Relaxed structures: Fm-3m NbN(100) on I-42m Ag2BaGeS4(001)

5 cells of NbN(100) on 1 of Ag2BaGeS4(001), with [031] along [010]; the film is strained by −2.2% and −2.2% in the plane and +1.0% along its normal. The learned potential PET-MAD placed the film on the substrate, for up to three pairs of terminations. DFT then relaxed up to 6 Å on each side of the interface, with the rest of the substrate held and the rest of the film rigid, and the same atoms of each slab alone.

The interface (12 Ag, 6 Ba, 6 Ge, 30 N, 30 Nb and 24 S atoms), relaxed in r2SCAN+rVV10:
108
Lattice="6.8125 0 0 0 6.8125 0 0 0 50.4" pbc="T T F"
S 1.258 1.415 6.869
S 5.536 5.429 6.856
Ag 6.803 3.42 6.952
Ge 6.805 0.008 8.034
Ba 3.406 3.408 8.296
S 5.498 1.253 9.367
S 1.311 5.57 9.35
Ag 0 3.415 10.056
Ag 3.403 0 10.165
S 2.094 2.119 10.939
S 4.715 4.698 10.94
Ba 0 0 12.169
Ge 3.406 3.406 12.169
S 4.7 2.113 13.42
S 2.113 4.7 13.42
Ag 3.406 0 14.169
Ag 0 3.406 14.169
S 1.293 1.293 14.919
S 5.519 5.519 14.919
Ge 0 0 16.17
Ba 3.406 3.406 16.17
S 5.519 1.293 17.421
S 1.293 5.519 17.421
Ag 3.406 0 18.17
Ag 0 3.406 18.17
S 2.113 2.113 18.919
S 4.7 4.7 18.919
Ba 0 0 20.17
Ge 3.406 3.406 20.17
S 4.7 2.113 21.421
S 2.113 4.7 21.421
Ag 3.406 0 22.171
Ag 0 3.406 22.171
S 1.293 1.293 22.92
S 5.519 5.519 22.92
Ge 0 0 24.171
Ba 3.406 3.406 24.171
S 5.507 1.284 25.418
S 1.304 5.526 25.418
Ag 6.812 3.406 26.049
Ag 3.407 6.81 26.377
S 2.086 2.139 26.927
S 4.724 4.669 26.931
Ba 6.812 6.811 28.119
Ge 3.404 3.403 28.212
S 4.672 2.042 29.432
S 2.134 4.759 29.434
Ag 3.402 6.808 29.427
N 6.195 1.359 31.829
N 0.614 5.438 31.833
N 2.056 2.649 31.917
N 4.754 4.148 31.915
N 3.404 6.805 31.934
Nb 4.179 2.086 32.102
Nb 2.631 4.71 32.103
Nb 1.359 0.633 32.156
Nb 6.811 3.398 32.152
Nb 5.449 6.163 32.156
Nb 6.071 1.35 34.117
Nb 2.053 2.8 34.129
Nb 4.759 3.997 34.126
Nb 0.74 5.446 34.121
Nb 3.406 6.805 34.146
N 1.352 0.728 34.287
N 6.811 3.398 34.319
N 5.46 6.068 34.287
N 4.029 2.002 34.375
N 2.783 4.795 34.377
N 6.128 1.353 36.395
N 2.043 2.708 36.434
N 4.768 4.086 36.43
N 0.684 5.44 36.404
N 3.408 6.805 36.449
Nb 1.349 0.67 36.719
Nb 4.093 2.042 36.72
Nb 6.811 3.396 36.715
Nb 2.719 4.758 36.723
Nb 5.463 6.12 36.718
N 1.365 0.678 38.817
Nb 6.134 1.359 38.817
N 4.09 2.041 38.817
Nb 2.046 2.722 38.817
N 0.003 3.403 38.817
Nb 4.771 4.084 38.817
N 2.728 4.766 38.817
Nb 0.684 5.447 38.817
N 5.453 6.128 38.817
Nb 3.409 6.809 38.817
N 6.135 1.356 40.992
N 2.048 2.719 40.992
N 4.773 4.081 40.992
N 0.685 5.444 40.992
N 3.41 6.806 40.992
Nb 1.367 0.675 41.206
Nb 4.092 2.038 41.206
Nb 0.005 3.4 41.206
Nb 2.73 4.763 41.206
Nb 5.455 6.125 41.206
Nb 6.146 1.353 43.138
Nb 2.059 2.715 43.138
Nb 4.784 4.078 43.138
Nb 0.696 5.44 43.138
Nb 3.421 6.803 43.138
N 1.379 0.672 43.434
N 4.104 2.035 43.434
N 0.016 3.397 43.434
N 2.741 4.76 43.434
N 5.466 6.122 43.434

The strained slab of Fm-3m NbN(100) alone (30 N and 30 Nb atoms), relaxed in r2SCAN+rVV10:
60
Lattice="6.8125 0 0 0 6.8125 0 0 0 25.6" pbc="T T F"
N 6.115 1.3 6.948
N 2.023 2.658 6.948
N 4.747 4.024 6.946
N 0.663 5.385 6.937
N 3.391 6.747 6.946
Nb 1.346 0.613 7.305
Nb 4.069 1.979 7.306
Nb 6.792 3.345 7.305
Nb 2.703 4.704 7.304
Nb 5.435 6.066 7.304
Nb 6.11 1.296 9.262
Nb 2.035 2.661 9.262
Nb 4.758 4.017 9.261
Nb 0.667 5.385 9.258
Nb 3.387 6.754 9.261
N 1.342 0.619 9.46
N 4.073 1.979 9.466
N 6.803 3.338 9.46
N 2.714 4.707 9.458
N 5.431 6.063 9.458
N 6.114 1.296 11.533
N 2.032 2.663 11.534
N 4.758 4.02 11.533
N 0.667 5.385 11.531
N 3.389 6.75 11.532
Nb 1.345 0.62 11.829
Nb 4.072 1.978 11.832
Nb 6.8 3.338 11.829
Nb 2.715 4.707 11.828
Nb 5.433 6.064 11.829
N 1.362 0.618 13.925
Nb 6.131 1.299 13.925
N 4.087 1.98 13.925
Nb 2.044 2.662 13.925
N 0 3.343 13.925
Nb 4.769 4.024 13.925
N 2.725 4.706 13.925
Nb 0.681 5.387 13.925
N 5.45 6.068 13.925
Nb 3.406 6.749 13.925
N 6.133 1.296 16.1
N 2.045 2.658 16.1
N 4.77 4.021 16.1
N 0.683 5.383 16.1
N 3.408 6.746 16.1
Nb 1.364 0.615 16.314
Nb 4.089 1.978 16.314
Nb 0.002 3.34 16.314
Nb 2.727 4.703 16.314
Nb 5.452 6.065 16.314
Nb 6.144 1.292 18.246
Nb 2.056 2.655 18.246
Nb 4.781 4.017 18.246
Nb 0.694 5.38 18.246
Nb 3.419 6.742 18.246
N 1.376 0.612 18.542
N 4.101 1.975 18.542
N 0.013 3.337 18.542
N 2.738 4.7 18.542
N 5.463 6.062 18.542
